Relaxed point defects in Ba2Bi2O5 (P21/c)

Each is one defect in a periodic cell, named by the atoms that it adds and removes. Nearby atoms may have rearranged, and its site needn't be the most stable one. Unless it was free, the lattice is the bulk crystal's, which may come from another functional.

One interstitial Al atom (AlBa12Bi12O30, charge +3), loosely relaxed in r2SCAN:
55
Lattice="1.0892 7.5433 -6.0702 8.5047 0 -6.098 -6.3262 -7.5433 -6.0423" pbc="T T T"
Bi 1.422 0.382 -16.086
O 3.639 0.723 -16.063
Bi 3.689 -0.806 -14.038
Ba 5.164 3.211 -13.92
O 0.104 -3.121 -13.751
Bi 1.574 -4.564 -13.745
O 5.007 0.659 -13.5
Ba -0.388 -0.662 -13.278
O 4.539 -2.079 -12.435
O -2.788 -2.002 -12.417
O 2.33 -0.176 -11.981
O -0.149 1.884 -11.914
O 0.708 -5.495 -11.382
Bi 2.85 -2.299 -11.141
O 3.773 -4.468 -10.945
Ba 4.759 0.71 -10.897
Bi 2.741 4.681 -10.874
Ba -2.492 0.548 -10.812
Ba 6.524 4.341 -10.701
O 4.143 3.183 -10.592
Al 2.229 -5.146 -10.447
Ba -0.784 -3.271 -10.411
O -0.161 -0.746 -10.438
Bi 1.035 0.953 -10.415
O 3.995 -1.698 -9.5
O 3.765 5.925 -9.427
O -3.284 -1.811 -9.311
O 9.019 3.891 -9.332
O 1.621 -4.102 -9.158
O -0.659 1.839 -8.998
O 6.74 1.792 -8.99
O 1.651 4.08 -8.949
O -1.011 -5.778 -8.844
Ba 4.059 3.181 -7.87
Bi 2.382 6.472 -7.883
Ba -3.333 -4.416 -7.83
Bi 2.3 -0.949 -7.824
Ba 5.952 -0.59 -7.834
O 3.61 0.651 -7.627
O -1.041 4.431 -7.611
O -3.871 -6.915 -7.53
O -0.917 -3.183 -7.527
Ba -1.241 -0.606 -7.47
Bi 0.349 2.917 -7.478
Bi 0.298 -4.825 -7.409
O 3.229 -2.172 -6.399
O 1.055 -0.111 -6.138
O -1.246 2.01 -5.894
O 5.569 -0.672 -5.36
Ba 3.302 0.568 -4.895
Bi 1.888 4.76 -4.779
O 3.127 3.133 -4.676
Ba -2.061 -3.205 -4.484
O -1.46 -0.701 -4.541
Bi -0.167 0.913 -4.47

One interstitial Al atom (AlBa12Bi12O30, charge +1), loosely relaxed in r2SCAN:
55
Lattice="1.0892 7.5433 -6.0702 8.5047 0 -6.098 -6.3262 -7.5433 -6.0423" pbc="T T T"
O 2.729 -3.573 -15.093
Bi 3.509 -0.876 -13.945
O 0.114 -3.086 -13.664
O 4.813 0.712 -13.697
Ba 5.318 3.289 -13.703
Bi 1.426 -4.684 -13.588
Ba -0.365 -0.56 -13.453
O 4.52 -1.977 -12.376
O -2.909 -2.042 -12.348
O 2.407 -0.345 -11.866
O -0.229 1.899 -11.891
Al 3.307 -1.654 -11.093
Ba 4.895 0.9 -10.861
Bi 2.898 4.841 -10.85
O 6.829 6.841 -10.872
Ba -2.744 0.566 -10.732
O 4.273 3.303 -10.7
Bi 2.409 -4.074 -10.626
Bi 0.845 -6.786 -10.51
O -0.403 -0.676 -10.507
Ba 6.635 4.403 -10.469
Ba -0.922 -3.209 -10.428
Bi 0.884 0.959 -10.362
O 4.437 -4.448 -10.274
O 4.029 -1.342 -9.54
O 3.926 5.917 -9.353
O -3.456 -1.716 -9.297
O 1.642 3.735 -9.253
O 6.687 1.812 -9.01
O -0.706 -5.781 -8.854
O -0.572 1.726 -8.834
O 1.726 -3.614 -8.651
Bi 2.378 -0.865 -7.873
Ba 4.083 3.274 -7.851
Ba -3.355 -4.348 -7.742
O -0.866 4.51 -7.696
Bi 2.3 6.647 -7.709
Ba 5.976 -0.501 -7.551
O 3.617 0.787 -7.598
O -1 -3.152 -7.505
Bi 0.488 2.956 -7.482
O -3.804 -6.855 -7.447
Ba -1.3 -0.565 -7.438
Bi 0.305 -4.747 -7.32
O 3.435 -1.921 -6.399
O 1.082 0.029 -6.148
O 1.08 7.424 -5.999
O 6.154 1.99 -5.894
O -1.165 2.115 -5.875
Ba 3.529 0.619 -4.843
Bi 1.765 4.722 -4.714
O -1.407 -0.595 -4.619
Bi -0.051 0.955 -4.497
O 3.086 3.147 -4.464
Ba -1.884 -3.125 -4.413

One interstitial Al atom (AlBa12Bi12O30, charge +2, atomic moments summing to 0.7 μB), loosely relaxed in r2SCAN:
55
Lattice="1.0892 7.5433 -6.0702 8.5047 0 -6.098 -6.3262 -7.5433 -6.0423" pbc="T T T"
Bi 1.387 0.429 -16.053
O 3.659 0.779 -15.954
Bi 3.675 -0.781 -14.023
Ba 5.171 3.214 -13.882
Bi 1.6 -4.578 -13.722
O 0.127 -3.135 -13.696
O 5.023 0.649 -13.455
Ba -0.417 -0.654 -13.29
O 4.546 -2.087 -12.443
O -2.804 -1.968 -12.383
O 2.347 -0.18 -11.962
O -0.202 1.823 -11.944
O 0.759 -5.478 -11.364
Bi 2.865 -2.302 -11.137
O 3.792 -4.465 -10.94
Ba 4.76 0.717 -10.873
Bi 2.743 4.626 -10.904
Ba -2.517 0.535 -10.815
Ba 6.533 4.389 -10.655
O 4.218 3.204 -10.564
Al 2.251 -5.117 -10.395
Ba -0.786 -3.3 -10.392
O -0.173 -0.76 -10.425
Bi 1.011 0.96 -10.422
O 4.027 -1.699 -9.509
O -3.296 -1.823 -9.313
O 3.89 5.889 -9.316
O 1.658 -4.03 -9.138
O -1.167 -5.821 -8.994
O -0.683 1.828 -9.002
O 6.766 1.775 -8.965
O 1.651 3.958 -9
Ba -3.319 -4.429 -7.861
Bi 2.305 -0.937 -7.853
Ba 4.06 3.197 -7.852
Bi 2.408 6.454 -7.918
Ba 5.961 -0.599 -7.825
O 3.632 0.654 -7.665
O -0.934 -3.239 -7.562
O -1.03 4.431 -7.649
O -3.956 -6.883 -7.5
Ba -1.254 -0.649 -7.487
Bi 0.347 2.897 -7.484
Bi 0.337 -4.864 -7.367
O 3.245 -2.136 -6.414
O 1.023 0.037 -6.268
O -1.286 2.048 -5.866
O 5.559 -0.628 -5.358
Ba 3.282 0.545 -4.895
O 3.087 3.134 -4.772
Bi 1.867 4.777 -4.791
O -1.453 -0.704 -4.572
Ba -2.055 -3.225 -4.5
Bi -0.172 0.923 -4.5
O 0.516 3.871 -3.238

One interstitial P atom (Ba12Bi12O30P, charge -3), loosely relaxed in r2SCAN:
55
Lattice="1.0892 7.5433 -6.0702 8.5047 0 -6.098 -6.3262 -7.5433 -6.0423" pbc="T T T"
Bi 3.558 -0.931 -13.908
Ba 5.436 3.138 -13.699
O 0.235 -3.143 -13.55
Ba -0.268 -0.546 -13.523
Bi 1.529 -4.823 -13.41
O 4.603 0.769 -13.434
O 4.689 -1.837 -12.373
O -0.381 1.895 -12.18
O 1.922 0.55 -12.036
P 1.125 1.879 -11.708
Bi 3.013 -2.8 -10.968
Ba -2.932 0.554 -10.979
O -0.591 -0.658 -10.795
Bi 3.014 4.723 -10.695
Ba -0.877 -3.159 -10.554
Ba 4.562 0.533 -10.597
O 7.128 6.811 -10.62
O 4.285 3.055 -10.545
Bi 0.759 -6.457 -10.307
Ba 6.606 4.345 -10.331
O 1.59 -3.997 -9.802
Bi 0.426 0.705 -9.487
O 4.139 -2.092 -9.328
O -0.913 -5.859 -9.182
O -3.454 -1.573 -9.164
O 4.288 5.716 -9.25
O -1.443 1.626 -9.08
O 6.736 1.712 -8.883
O 1.839 4.051 -8.835
Bi 2.358 6.583 -7.885
O -3.69 -6.902 -7.771
Ba -3.136 -4.377 -7.826
O -0.818 -2.995 -7.829
O 3.677 0.637 -7.714
Ba 4.191 3.209 -7.7
Bi 0.944 -4.141 -7.612
Bi 2.398 -1.101 -7.596
O -0.835 4.406 -7.605
Ba 6.059 -0.608 -7.309
Ba -1.532 -0.579 -7.183
Bi 0.642 2.944 -7.248
O 3.322 5.539 -6.31
O 3.705 -1.961 -6.126
O 6.106 1.947 -5.953
O 1.175 -0.227 -5.944
O -1.242 1.975 -5.788
O -4.235 -4.399 -5.131
Bi 1.673 4.657 -4.77
Ba 3.586 0.539 -4.693
O 3.133 3.182 -4.569
O -1.521 -0.691 -4.421
Bi -0.182 0.922 -4.31
Ba -1.894 -3.3 -4.232
O 0.56 3.576 -3.053
O -0.021 0.149 -0.384

One interstitial P atom (Ba12Bi12O30P, charge -1), loosely relaxed in r2SCAN:
55
Lattice="1.0892 7.5433 -6.0702 8.5047 0 -6.098 -6.3262 -7.5433 -6.0423" pbc="T T T"
Bi 3.654 -0.818 -13.945
Ba -0.063 -0.565 -13.742
Bi 1.57 -4.817 -13.591
O 0.282 -3.172 -13.592
O 5.22 0.469 -13.573
Ba 5.495 3.103 -13.578
O 2.313 0.229 -12.576
O 4.315 -2.031 -12.335
O -0.184 -0.661 -11.091
Ba -0.801 -3.294 -10.858
Bi 3.023 4.668 -10.887
P 2.964 -4.637 -10.846
Bi 2.645 -2.027 -10.799
Ba -2.534 0.261 -10.774
Ba 4.878 0.536 -10.849
O 4.347 3.049 -10.76
Bi 1.122 1.012 -10.708
O 7.062 6.763 -10.722
Bi 1.083 -6.773 -10.618
Ba 6.729 4.279 -10.508
O -3.182 -1.98 -9.393
O 4.122 5.718 -9.406
O 2.773 -4.956 -9.327
O 4.209 -1.92 -9.33
O 1.788 3.802 -9.147
O -0.702 -5.515 -8.99
O -0.616 1.72 -8.984
O 6.759 1.702 -9.049
O 0.819 -2.704 -8.896
Ba 4.219 3.114 -7.937
Ba -3.278 -4.385 -7.849
Bi 2.54 -0.891 -7.771
Bi 2.526 6.538 -7.826
Bi 0.512 -4.415 -7.654
O -3.54 -6.971 -7.558
Bi 0.598 2.71 -7.57
Ba -1.001 -0.82 -7.484
Ba 6.194 -0.672 -7.508
O 3.941 0.641 -7.518
O -0.687 4.346 -7.523
O -1.113 -3.352 -6.847
O 3.567 5.402 -6.412
O 3.597 -2.086 -6.303
O 1.233 7.271 -6.072
O 1.251 -0.102 -6.045
O 6.287 1.84 -6.047
O -1.029 1.965 -5.878
O -4.001 -4.707 -5.111
Ba 3.711 0.517 -4.809
O 3.129 2.984 -4.759
Bi 1.868 4.624 -4.789
O -1.319 -0.733 -4.581
Bi 0 0.863 -4.434
Ba -1.913 -3.225 -4.336
O 0.624 3.779 -3.129

One interstitial P atom (Ba12Bi12O30P, charge +1), loosely relaxed in r2SCAN:
55
Lattice="1.0892 7.5433 -6.0702 8.5047 0 -6.098 -6.3262 -7.5433 -6.0423" pbc="T T T"
O 2.694 -3.431 -15.193
Ba -0.411 -0.635 -14.113
Ba 5.202 3.141 -13.965
Bi 3.508 -1.018 -13.932
Bi 1.433 -4.579 -13.652
O 4.764 0.589 -13.532
O 7.419 4.484 -13.244
O 4.453 -2.146 -12.442
O -2.861 -1.965 -12.4
O -5.179 -0.104 -12
O -0.023 0.75 -11.84
P 0.638 -0.587 -11.294
O 2.173 -0.221 -11.113
Ba -2.577 0.555 -10.876
Bi 2.887 -2.904 -10.82
Ba 4.716 0.58 -10.8
O 4.168 -4.55 -10.671
Ba 6.424 4.317 -10.678
O 6.986 6.906 -10.694
Bi 0.963 -6.635 -10.568
Ba -0.84 -3.301 -10.632
O 3.861 3.116 -10.553
Bi 1.48 2.129 -10.064
O -0.038 -0.801 -9.872
O 3.873 5.958 -9.495
O 4.075 -1.885 -9.387
O -3.545 -1.625 -9.339
O 6.803 1.787 -9.071
O -0.874 -5.609 -9.012
O 1.562 -3.693 -9.026
O -0.733 2.155 -8.966
O 1.48 4.127 -8.891
Ba -3.372 -4.368 -7.944
Bi 2.407 -0.875 -7.948
Ba 3.963 3.228 -7.839
O 6.281 4.361 -7.844
Bi 2.336 6.657 -7.788
O -3.768 -6.832 -7.569
Ba 6.169 -0.559 -7.553
O 3.859 0.594 -7.582
Bi 0.366 -4.734 -7.535
Ba -1.252 -0.574 -7.485
Bi 0.284 2.951 -7.29
O -1.041 -3.23 -7.249
O 3.315 -2.126 -6.371
O 1.124 -0.157 -6.091
O 6.255 2.016 -5.986
O -1.296 1.862 -5.923
Ba 3.556 0.679 -4.968
Bi 1.695 -2.574 -4.942
Bi 1.715 4.817 -4.833
O 3.042 3.205 -4.631
Ba -2.021 -3.125 -4.536
Bi -0.116 0.917 -4.451
O -1.423 -0.673 -4.433

One interstitial P atom (Ba12Bi12O30P, charge +3), loosely relaxed in r2SCAN:
55
Lattice="1.0892 7.5433 -6.0702 8.5047 0 -6.098 -6.3262 -7.5433 -6.0423" pbc="T T T"
Bi 3.549 -0.882 -13.995
O 4.96 0.599 -13.813
Ba 5.084 3.218 -13.738
O 0.121 -3.132 -13.617
Ba -0.269 -0.639 -13.324
O 4.376 -2.017 -12.366
O -2.694 -1.814 -12.283
O 2.377 -0.026 -12.183
O -0.005 2.017 -11.862
O 2.811 -6.238 -11.482
Bi 2.576 -2.029 -11.071
O 6.791 6.753 -10.99
P 2.955 -4.772 -10.903
Ba 4.773 0.675 -10.876
Bi 2.704 4.623 -10.804
O 4.097 3.118 -10.68
O 0.032 -0.756 -10.562
Ba -0.828 -3.305 -10.502
Ba 6.491 4.294 -10.478
Bi 0.65 -6.791 -10.366
Ba -2.391 0.286 -10.418
Bi 1.107 1.072 -10.273
O 1.96 -4.606 -9.664
O 3.84 -1.595 -9.435
O 3.685 5.699 -9.254
O -3.38 -1.946 -9.23
O 1.501 3.522 -9.199
O 6.529 1.737 -8.989
O -0.772 -5.931 -8.856
O -0.503 1.499 -8.795
O -3.631 -6.897 -7.896
Ba -3.423 -4.362 -7.717
O -0.893 -3.251 -7.72
Bi 2.203 -0.891 -7.674
Ba 4.045 3.151 -7.741
O -1.07 4.34 -7.682
Bi 2.493 6.631 -7.737
Ba 5.811 -0.611 -7.582
O 3.527 0.668 -7.526
Bi 7.708 2.771 -7.516
Bi 0.326 2.831 -7.353
Bi 0.291 -4.886 -7.348
Ba -1.291 -0.718 -7.217
O 3.223 -2.089 -6.283
O 1.025 0.024 -6.01
O 6.194 1.94 -5.89
O -1.298 1.981 -5.84
Ba 3.401 0.52 -4.686
O 3.129 3.104 -4.747
Bi 1.783 4.649 -4.698
O -1.461 -0.71 -4.473
Ba -1.99 -3.184 -4.283
Bi -0.21 0.953 -4.333
O -4.104 -4.683 -4.246
O 0.537 3.718 -3.194

One interstitial P atom (Ba12Bi12O30P, charge +5), loosely relaxed in r2SCAN:
55
Lattice="1.0892 7.5433 -6.0702 8.5047 0 -6.098 -6.3262 -7.5433 -6.0423" pbc="T T T"
O 3.337 -0.033 -17.953
O 2.698 -3.484 -15.346
Bi 2.889 -1.496 -14.788
Ba -0.351 -0.565 -13.485
Bi 1.513 -4.641 -13.423
Ba 5.113 2.977 -13.448
O 3.779 -2.276 -12.842
O 4.551 0.104 -12.547
O -2.798 -1.905 -12.423
O 2.11 -0.465 -12.278
P 3.546 -0.94 -12.067
O -0.024 -5.429 -11.92
O -0.161 1.972 -11.859
Ba -2.694 0.673 -10.881
Bi 2.836 4.752 -10.735
O 3.753 -1.345 -10.558
O -0.394 -0.665 -10.576
O 4.213 3.212 -10.56
Bi 2.58 -3.308 -10.48
Ba 6.542 4.398 -10.534
Bi 1.029 -6.431 -10.398
Ba -0.881 -3.119 -10.366
O 7.277 6.912 -10.356
Bi 0.879 0.924 -10.325
O 4.232 -4.402 -10.087
Ba 5.034 0.906 -10.082
O -3.647 -1.686 -9.536
O 3.879 5.951 -9.322
O 1.627 3.886 -9.01
O -0.708 -5.638 -8.922
O -0.609 1.652 -8.887
O 7.098 1.587 -8.779
O 1.814 -3.413 -8.554
Ba -3.339 -4.349 -8.012
O 6.504 4.431 -7.778
Bi 2.368 6.728 -7.843
Bi 2.44 -0.875 -7.653
Ba 4.083 3.263 -7.688
O -3.76 -6.776 -7.571
O 3.942 0.607 -7.572
O -1.119 4.334 -7.598
O -1.095 -3.098 -7.459
Bi 0.34 2.863 -7.419
Bi 0.216 -4.679 -7.279
Ba -1.369 -0.557 -7.301
Ba 6.289 -0.661 -7.193
O 3.521 -1.971 -6.212
O 1.155 0.042 -6.222
O -1.229 1.992 -5.778
Bi 1.914 4.743 -5.199
Ba 3.698 0.595 -4.767
O 3.187 3.164 -4.791
O -1.299 -0.692 -4.521
Bi 0.004 0.911 -4.444
Ba -1.915 -3.204 -4.301

One interstitial P atom (Ba12Bi12O30P, charge -2, atomic moments summing to 0.7 μB), loosely relaxed in r2SCAN:
55
Lattice="1.0892 7.5433 -6.0702 8.5047 0 -6.098 -6.3262 -7.5433 -6.0423" pbc="T T T"
Bi 3.529 -0.931 -13.935
Ba 5.4 3.135 -13.723
O 0.18 -3.136 -13.561
Ba -0.234 -0.529 -13.517
O 4.563 0.778 -13.47
Bi 1.506 -4.78 -13.444
O 4.648 -1.829 -12.381
O 1.919 0.587 -12.064
O -0.375 1.925 -12.144
P 1.126 1.889 -11.637
Bi 3.018 -2.797 -10.961
Ba -2.875 0.559 -10.978
O -0.55 -0.655 -10.805
Bi 2.984 4.672 -10.705
Ba -0.872 -3.146 -10.633
Ba 4.535 0.522 -10.618
O 7.082 6.86 -10.558
Bi 0.917 -6.538 -10.46
O 4.281 3.042 -10.51
Ba 6.598 4.352 -10.368
O 1.607 -4.073 -9.848
Bi 0.446 0.68 -9.452
O 4.128 -2.085 -9.312
O 4.191 5.73 -9.283
O -3.461 -1.568 -9.164
O -0.571 -5.717 -9.008
O -1.425 1.597 -9.047
O 6.722 1.728 -8.897
O 1.823 4.099 -8.845
O -0.833 -2.983 -7.886
Bi 2.375 6.575 -7.879
O -3.664 -6.896 -7.803
Ba -3.188 -4.327 -7.773
Bi 0.783 -4.297 -7.793
O 3.636 0.596 -7.737
Ba 4.16 3.178 -7.72
Bi 2.392 -1.126 -7.56
O -0.847 4.397 -7.571
Ba 6.032 -0.617 -7.352
Ba -1.566 -0.579 -7.186
Bi 0.627 2.933 -7.22
O 3.346 5.537 -6.31
O 3.717 -1.994 -6.125
O 1.224 -0.212 -5.889
O 6.081 1.91 -5.936
O -1.21 1.973 -5.81
O -4.219 -4.388 -5.112
Bi 1.697 4.656 -4.759
Ba 3.607 0.561 -4.647
O 3.154 3.178 -4.509
O -1.528 -0.688 -4.428
Bi -0.18 0.912 -4.311
Ba -1.888 -3.291 -4.196
O 0.551 3.647 -3.02
O -0.052 0.146 -0.321

One interstitial P atom (Ba12Bi12O30P, atomic moments summing to 0.7 μB), loosely relaxed in r2SCAN:
55
Lattice="1.0892 7.5433 -6.0702 8.5047 0 -6.098 -6.3262 -7.5433 -6.0423" pbc="T T T"
Bi 3.655 -0.811 -13.962
Ba -0.096 -0.601 -13.789
Bi 1.578 -4.821 -13.604
O 0.289 -3.18 -13.602
O 5.219 0.479 -13.596
Ba 5.472 3.106 -13.548
O 2.276 0.252 -12.637
O 4.284 -1.976 -12.31
O -0.184 -0.619 -11.128
P 3.003 -4.604 -10.865
Ba -0.8 -3.297 -10.874
Ba 4.926 0.555 -10.854
Bi 3.005 4.666 -10.866
Bi 2.632 -1.964 -10.779
Ba -2.544 0.254 -10.751
O 4.345 3.057 -10.763
Bi 1.157 0.973 -10.735
O 7.043 6.764 -10.693
Bi 1.033 -6.773 -10.605
Ba 6.74 4.267 -10.515
O 2.812 -4.964 -9.374
O -3.18 -1.983 -9.377
O 4.101 5.726 -9.392
O 4.195 -1.9 -9.324
O 6.762 1.698 -9.054
O 1.792 3.757 -9.149
O -0.688 -5.518 -9.001
O -0.504 1.635 -9.001
O 0.813 -2.71 -8.897
Ba -3.272 -4.391 -7.867
Ba 4.224 3.124 -7.931
Bi 2.517 6.556 -7.806
Bi 0.537 -4.424 -7.671
Bi 2.531 -0.891 -7.747
O -3.544 -6.963 -7.545
Ba 6.184 -0.667 -7.507
O 3.916 0.653 -7.534
Bi 0.606 2.707 -7.549
O -0.71 4.322 -7.548
Ba -1.021 -0.853 -7.444
O -1.092 -3.439 -6.787
O 3.561 5.418 -6.394
O 3.582 -2.072 -6.309
O 6.286 1.839 -6.05
O 1.248 -0.109 -6.04
O 1.23 7.319 -6.046
O -1.039 1.946 -5.885
O -3.984 -4.694 -5.135
Ba 3.685 0.528 -4.811
O 3.136 2.994 -4.751
Bi 1.872 4.628 -4.784
O -1.303 -0.744 -4.577
Bi 0.007 0.863 -4.432
Ba -1.912 -3.21 -4.301
O 0.624 3.769 -3.131

One interstitial P atom (Ba12Bi12O30P, charge +2, atomic moments summing to 0.7 μB), loosely relaxed in r2SCAN:
55
Lattice="1.0892 7.5433 -6.0702 8.5047 0 -6.098 -6.3262 -7.5433 -6.0423" pbc="T T T"
O 2.708 -3.427 -15.189
Ba -0.405 -0.594 -14.121
Bi 3.505 -1.037 -13.937
Ba 5.167 3.118 -13.935
Bi 1.444 -4.568 -13.668
O 4.765 0.567 -13.536
O 7.398 4.478 -13.313
O 4.433 -2.161 -12.42
O -2.863 -1.962 -12.403
O -5.187 -0.115 -12.018
O 0.036 0.799 -11.813
P 0.645 -0.58 -11.278
O 2.174 -0.242 -11
Ba -2.573 0.546 -10.867
Bi 2.901 -2.92 -10.824
Ba 4.727 0.579 -10.817
Ba -0.833 -3.299 -10.677
Ba 6.43 4.338 -10.679
O 6.974 6.919 -10.706
Bi 0.956 -6.631 -10.599
O 4.18 -4.558 -10.61
O 3.81 3.097 -10.612
Bi 1.479 2.088 -10.068
O -0.083 -0.801 -9.886
O 3.897 5.952 -9.515
O 4.066 -1.901 -9.371
O -3.542 -1.633 -9.331
O 6.788 1.821 -9.09
O -0.853 -5.572 -9.02
O 1.548 -3.631 -8.969
O -0.601 2.057 -8.952
O 1.494 4.019 -8.92
Bi 2.387 -0.944 -7.982
Ba -3.352 -4.366 -7.943
Ba 4.016 3.274 -7.865
O 6.316 4.404 -7.837
Bi 2.332 6.677 -7.773
O 3.746 0.644 -7.722
O -3.769 -6.825 -7.553
Ba 6.117 -0.532 -7.569
Bi 0.372 -4.722 -7.542
Ba -1.254 -0.605 -7.47
Bi 0.27 2.963 -7.245
O -1.042 -3.261 -7.124
O 3.334 -2.097 -6.379
O 1.122 -0.189 -6.07
O 6.229 2 -6.023
O -1.299 1.859 -5.934
Bi 1.709 -2.529 -4.961
Ba 3.546 0.699 -5.03
Bi 1.728 4.815 -4.83
O 3.056 3.21 -4.637
Ba -2.046 -3.108 -4.464
O -1.422 -0.671 -4.386
Bi -0.121 0.923 -4.442

One interstitial P atom (Ba12Bi12O30P, charge +4, atomic moments summing to 0.7 μB), loosely relaxed in r2SCAN:
55
Lattice="1.0892 7.5433 -6.0702 8.5047 0 -6.098 -6.3262 -7.5433 -6.0423" pbc="T T T"
Bi 2.77 -1.495 -14.738
Ba -0.371 -0.587 -13.426
Ba 5.109 2.949 -13.449
Bi 1.477 -4.712 -13.348
O 3.828 -2.258 -12.818
O 4.581 0.144 -12.591
O -2.801 -1.868 -12.401
O 2.159 -0.454 -12.223
O 2.287 -7.407 -12.039
P 3.616 -0.919 -12.041
O -0.234 1.921 -11.825
Ba -2.695 0.691 -10.865
Bi 2.835 4.784 -10.74
O 3.913 -1.257 -10.558
O 4.189 3.226 -10.583
O -0.411 -0.696 -10.517
Ba 6.532 4.394 -10.525
Bi 1.107 -6.398 -10.397
Bi 2.519 -3.348 -10.437
Ba -0.869 -3.167 -10.355
O 7.349 6.868 -10.439
Bi 0.859 0.912 -10.31
Ba 5.085 0.954 -10.1
O 4.222 -4.404 -10.04
O -3.753 -1.594 -9.532
O 9.038 4.055 -9.374
O 3.909 5.937 -9.321
O 1.597 3.856 -9.063
O -0.674 -5.691 -8.923
O -0.628 1.646 -8.863
O 7.167 1.517 -8.77
O 1.751 -3.552 -8.484
Ba -3.409 -4.317 -8.007
O 6.484 4.39 -7.76
Bi 2.367 6.772 -7.818
Bi 2.467 -0.884 -7.684
Ba 4.031 3.293 -7.687
O -3.722 -6.761 -7.61
O 3.926 0.631 -7.611
O -1.123 4.336 -7.604
O -1.133 -3.13 -7.492
Bi 0.34 2.872 -7.428
Bi 0.194 -4.706 -7.258
Ba -1.374 -0.574 -7.314
Ba 6.276 -0.649 -7.18
O 1.17 0.065 -6.287
O 3.544 -1.952 -6.22
O 6.219 2.006 -5.918
O -1.209 2.005 -5.767
Bi 1.88 4.768 -5.159
Ba 3.766 0.599 -4.765
O 3.171 3.191 -4.768
O -1.246 -0.7 -4.567
Bi 0.044 0.91 -4.465
Ba -1.964 -3.19 -4.307

One interstitial Fe atom (Ba12Bi12FeO30, charge +2, atomic moments summing to 3.8 μB), loosely relaxed in r2SCAN:
55
Lattice="1.0892 7.5433 -6.0702 8.5047 0 -6.098 -6.3262 -7.5433 -6.0423" pbc="T T T"
O 3.219 -0.073 -18.101
Bi 3.337 -0.982 -13.771
Ba 5.18 3.144 -13.786
O 0.185 -3.08 -13.656
Ba -0.294 -0.502 -13.661
O 4.65 0.603 -13.564
Bi 1.532 -4.64 -13.492
O 4.374 -2.189 -12.374
O 2.092 -0.154 -12.142
O -0.277 1.931 -11.988
Ba -2.805 0.597 -11.109
Ba 4.783 0.46 -10.838
Ba -0.81 -3.21 -10.685
Bi 2.806 -2.861 -10.746
Bi 2.978 4.439 -10.727
Bi 0.897 0.908 -10.561
Bi 1 -6.604 -10.496
O 4.001 -4.539 -10.491
O -0.465 -0.647 -10.519
Ba 6.6 4.423 -10.526
O 4.389 2.956 -10.434
O 6.969 7.002 -10.417
O 4.021 -1.81 -9.37
O 3.959 5.741 -9.359
O -3.425 -1.833 -9.349
O -0.89 -5.311 -8.867
O 1.528 -3.449 -8.875
O 6.819 1.69 -8.863
O -0.697 1.863 -8.937
O 1.726 3.866 -8.945
Ba -1.555 -0.453 -7.998
Ba -3.264 -4.34 -7.916
Bi 2.363 6.483 -7.944
O -3.826 -6.893 -7.78
Bi 2.447 -1.021 -7.817
Ba 4.163 3.091 -7.728
O 3.775 0.568 -7.53
O -0.942 4.408 -7.504
Bi 0.365 -4.579 -7.393
Ba 6.144 -0.589 -7.435
Bi 0.402 2.844 -7.431
O -0.786 -2.822 -6.835
O 3.433 5.548 -6.382
O 3.44 -2.129 -6.303
O 1.114 -0.148 -6.06
O 6.281 2.027 -5.937
O -1.298 2.009 -5.805
Fe -0.12 -1.44 -5.665
Ba 3.497 0.551 -4.793
O 3.128 3.118 -4.755
Bi 1.834 4.74 -4.846
O -1.28 -0.717 -4.397
Ba -2.136 -3.346 -4.301
Bi -0.126 1.266 -4.252
O 0.465 3.493 -3.3

One interstitial Fe atom (Ba12Bi12FeO30, charge +4, atomic moments summing to 3.7 μB), loosely relaxed in r2SCAN:
55
Lattice="1.0892 7.5433 -6.0702 8.5047 0 -6.098 -6.3262 -7.5433 -6.0423" pbc="T T T"
O 3.234 -0.076 -18.118
Bi 3.394 -0.915 -13.825
Ba 5.162 3.113 -13.763
O 0.101 -3.144 -13.617
Ba -0.347 -0.567 -13.641
O 4.803 0.574 -13.605
Bi 1.457 -4.68 -13.413
O 1.996 0.467 -12.627
O 4.312 -2.045 -12.293
O -0.295 2.057 -11.935
Ba -2.808 0.615 -11.107
Ba 4.885 0.465 -10.88
Ba -0.836 -3.27 -10.672
Bi 2.751 -2.898 -10.703
O -0.4 -0.672 -10.685
Bi 2.985 4.508 -10.724
Bi 0.895 0.947 -10.583
O 4.299 2.96 -10.589
Bi 1.007 -6.639 -10.484
O 3.996 -4.522 -10.54
Ba 6.58 4.42 -10.472
O 6.996 6.956 -10.433
O -3.423 -1.844 -9.347
O 3.974 -1.777 -9.34
O 3.961 5.725 -9.32
O 1.701 3.742 -9.11
O -0.652 1.782 -8.963
O 1.605 -3.588 -8.869
O 6.828 1.638 -8.869
O -0.91 -5.369 -8.823
Ba -1.494 -0.529 -8.111
Ba -3.311 -4.332 -7.867
Bi 2.476 -1.08 -7.861
Bi 2.323 6.518 -7.907
O -3.863 -6.88 -7.764
Ba 4.086 3.058 -7.743
O -0.94 4.378 -7.576
O 3.74 0.527 -7.48
Ba 6.125 -0.619 -7.376
Bi 0.394 2.819 -7.448
Bi 0.374 -4.811 -7.32
O -0.738 -2.675 -6.632
O 3.381 5.524 -6.37
O 3.384 -2.161 -6.269
O 1.075 -0.13 -5.922
O 6.233 1.968 -5.913
O -1.183 2.075 -5.756
Fe -0.028 -1.421 -5.631
Bi 1.826 4.767 -4.863
Ba 3.558 0.567 -4.745
O 3.069 3.103 -4.744
O -1.108 -0.776 -4.434
Ba -2.157 -3.351 -4.273
Bi -0.006 1.428 -4.152
O 0.434 3.479 -3.244
